Relaxed structures from a DFT study of W (Im-3m); in shear on (110) along [001]

They can include metastable forms, forms that only their symmetry keeps from distorting, and reference structures, such as a clean host or a free molecule. Many lattices were held, and may come from another functional.

The crystal (W), relaxed in r2SCAN with its shear strain held at 1.4% and its other strains free:
{"group": "C2/m", "cell": {"a": 3.167, "b": 4.479, "c": 2.725, "beta": 124.72}, "sites": [["W", "2a", 0, 0, 0]]}

The crystal (W), relaxed in r2SCAN with its shear strain held at 3.5% and its other strains free:
{"group": "C2/m", "cell": {"a": 3.166, "b": 4.476, "c": 2.701, "beta": 123.86}, "sites": [["W", "2a", 0, 0, 0]]}

The crystal (W), relaxed in r2SCAN with its shear strain held at 7% and its other strains free:
{"group": "C2/m", "cell": {"a": 3.164, "b": 4.466, "c": 2.666, "beta": 122.32}, "sites": [["W", "2a", 0, 0, 0]]}

The crystal (W), relaxed in r2SCAN with its shear strain held at 10.5% and its other strains free:
{"group": "C2/m", "cell": {"a": 3.161, "b": 4.452, "c": 2.638, "beta": 120.66}, "sites": [["W", "2a", 0, 0, 0]]}

The crystal (W), relaxed in r2SCAN with its shear strain held at 14% and its other strains free:
{"group": "C2/m", "cell": {"a": 3.155, "b": 4.436, "c": 2.618, "beta": 118.87}, "sites": [["W", "2a", 0, 0, 0]]}

The crystal (W), relaxed in r2SCAN with its shear strain held at 17.5% and its other strains free:
{"group": "C2/m", "cell": {"a": 3.148, "b": 4.42, "c": 2.602, "beta": 117.01}, "sites": [["W", "2a", 0, 0, 0]]}

The crystal (W), relaxed in r2SCAN with its shear strain held at 21% and its other strains free:
{"group": "C2/m", "cell": {"a": 3.135, "b": 4.412, "c": 2.59, "beta": 115.06}, "sites": [["W", "2a", 0, 0, 0]]}

The crystal (W), relaxed in r2SCAN with its shear strain held at 24.5% and its other strains free:
{"group": "C2/m", "cell": {"a": 3.114, "b": 4.414, "c": 2.583, "beta": 112.98}, "sites": [["W", "2a", 0, 0, 0]]}

The crystal (W), relaxed in r2SCAN with its shear strain held at 28% and its other strains free:
{"group": "C2/m", "cell": {"a": 3.09, "b": 4.42, "c": 2.58, "beta": 110.84}, "sites": [["W", "2a", 0, 0, 0]]}

The crystal (W), relaxed in r2SCAN with its shear strain held at 35% and its other strains free:
{"group": "C2/m", "cell": {"a": 3.045, "b": 4.436, "c": 2.581, "beta": 106.63}, "sites": [["W", "2a", 0, 0, 0]]}

The crystal (W), relaxed in r2SCAN with its shear strain held at 38.5% and its other strains free:
{"group": "C2/m", "cell": {"a": 3.032, "b": 4.436, "c": 2.585, "beta": 104.65}, "sites": [["W", "2a", 0, 0, 0]]}

The crystal (W), relaxed in r2SCAN with its shear strain held at 31.5% and its other strains free:
{"group": "C2/m", "cell": {"a": 3.066, "b": 4.428, "c": 2.579, "beta": 108.72}, "sites": [["W", "2a", 0, 0, 0]]}

The crystal (W), relaxed in PBEsol with its shear strain held at 1.4% and its other strains free:
{"group": "C2/m", "cell": {"a": 3.153, "b": 4.46, "c": 2.713, "beta": 124.72}, "sites": [["W", "2a", 0, 0, 0]]}

The crystal (W), relaxed in PBEsol with its shear strain held at 3.5% and its other strains free:
{"group": "C2/m", "cell": {"a": 3.153, "b": 4.457, "c": 2.689, "beta": 123.86}, "sites": [["W", "2a", 0, 0, 0]]}

The crystal (W), relaxed in PBEsol with its shear strain held at 7% and its other strains free:
{"group": "C2/m", "cell": {"a": 3.151, "b": 4.447, "c": 2.655, "beta": 122.32}, "sites": [["W", "2a", 0, 0, 0]]}

The crystal (W), relaxed in PBEsol with its shear strain held at 10.5% and its other strains free:
{"group": "C2/m", "cell": {"a": 3.148, "b": 4.435, "c": 2.627, "beta": 120.67}, "sites": [["W", "2a", 0, 0, 0]]}

The crystal (W), relaxed in PBEsol with its shear strain held at 14% and its other strains free:
{"group": "C2/m", "cell": {"a": 3.142, "b": 4.421, "c": 2.606, "beta": 118.88}, "sites": [["W", "2a", 0, 0, 0]]}

The crystal (W), relaxed in PBEsol with its shear strain held at 17.5% and its other strains free:
{"group": "C2/m", "cell": {"a": 3.133, "b": 4.406, "c": 2.591, "beta": 116.99}, "sites": [["W", "2a", 0, 0, 0]]}

The crystal (W), relaxed in PBEsol with its shear strain held at 21% and its other strains free:
{"group": "C2/m", "cell": {"a": 3.12, "b": 4.397, "c": 2.579, "beta": 115.04}, "sites": [["W", "2a", 0, 0, 0]]}

The crystal (W), relaxed in PBEsol with its shear strain held at 24.5% and its other strains free:
{"group": "C2/m", "cell": {"a": 3.101, "b": 4.398, "c": 2.571, "beta": 112.99}, "sites": [["W", "2a", 0, 0, 0]]}

The crystal (W), relaxed in PBEsol with its shear strain held at 28% and its other strains free:
{"group": "C2/m", "cell": {"a": 3.073, "b": 4.407, "c": 2.568, "beta": 110.81}, "sites": [["W", "2a", 0, 0, 0]]}

The crystal (W), relaxed in PBEsol with its shear strain held at 35% and its other strains free:
{"group": "C2/m", "cell": {"a": 3.03, "b": 4.419, "c": 2.57, "beta": 106.61}, "sites": [["W", "2a", 0, 0, 0]]}

The crystal (W), relaxed in PBEsol with its shear strain held at 38.5% and its other strains free:
{"group": "C2/m", "cell": {"a": 3.023, "b": 4.412, "c": 2.573, "beta": 104.7}, "sites": [["W", "2a", 0, 0, 0]]}

The crystal (W), relaxed in PBEsol with its shear strain held at 31.5% and its other strains free:
{"group": "C2/m", "cell": {"a": 3.05, "b": 4.414, "c": 2.568, "beta": 108.68}, "sites": [["W", "2a", 0, 0, 0]]}

The crystal (W), relaxed in RPBE with its shear strain held at 1.4% and its other strains free:
{"group": "C2/m", "cell": {"a": 3.195, "b": 4.519, "c": 2.75, "beta": 124.72}, "sites": [["W", "2a", 0, 0, 0]]}

The crystal (W), relaxed in RPBE with its shear strain held at 3.5% and its other strains free:
{"group": "C2/m", "cell": {"a": 3.195, "b": 4.517, "c": 2.725, "beta": 123.86}, "sites": [["W", "2a", 0, 0, 0]]}

The crystal (W), relaxed in RPBE with its shear strain held at 7% and its other strains free:
{"group": "C2/m", "cell": {"a": 3.193, "b": 4.507, "c": 2.691, "beta": 122.32}, "sites": [["W", "2a", 0, 0, 0]]}

The crystal (W), relaxed in RPBE with its shear strain held at 10.5% and its other strains free:
{"group": "C2/m", "cell": {"a": 3.19, "b": 4.494, "c": 2.662, "beta": 120.66}, "sites": [["W", "2a", 0, 0, 0]]}

The crystal (W), relaxed in RPBE with its shear strain held at 14% and its other strains free:
{"group": "C2/m", "cell": {"a": 3.183, "b": 4.48, "c": 2.642, "beta": 118.86}, "sites": [["W", "2a", 0, 0, 0]]}

The crystal (W), relaxed in RPBE with its shear strain held at 17.5% and its other strains free:
{"group": "C2/m", "cell": {"a": 3.174, "b": 4.465, "c": 2.627, "beta": 116.98}, "sites": [["W", "2a", 0, 0, 0]]}

The crystal (W), relaxed in RPBE with its shear strain held at 21% and its other strains free:
{"group": "C2/m", "cell": {"a": 3.161, "b": 4.458, "c": 2.615, "beta": 115.02}, "sites": [["W", "2a", 0, 0, 0]]}

The crystal (W), relaxed in RPBE with its shear strain held at 24.5% and its other strains free:
{"group": "C2/m", "cell": {"a": 3.14, "b": 4.461, "c": 2.607, "beta": 112.94}, "sites": [["W", "2a", 0, 0, 0]]}

The crystal (W), relaxed in RPBE with its shear strain held at 28% and its other strains free:
{"group": "C2/m", "cell": {"a": 3.114, "b": 4.469, "c": 2.606, "beta": 110.77}, "sites": [["W", "2a", 0, 0, 0]]}

The crystal (W), relaxed in RPBE with its shear strain held at 35% and its other strains free:
{"group": "C2/m", "cell": {"a": 3.07, "b": 4.483, "c": 2.608, "beta": 106.58}, "sites": [["W", "2a", 0, 0, 0]]}

The crystal (W), relaxed in RPBE with its shear strain held at 38.5% and its other strains free:
{"group": "C2/m", "cell": {"a": 3.061, "b": 4.48, "c": 2.612, "beta": 104.64}, "sites": [["W", "2a", 0, 0, 0]]}

The crystal (W), relaxed in RPBE with its shear strain held at 31.5% and its other strains free:
{"group": "C2/m", "cell": {"a": 3.09, "b": 4.476, "c": 2.605, "beta": 108.65}, "sites": [["W", "2a", 0, 0, 0]]}
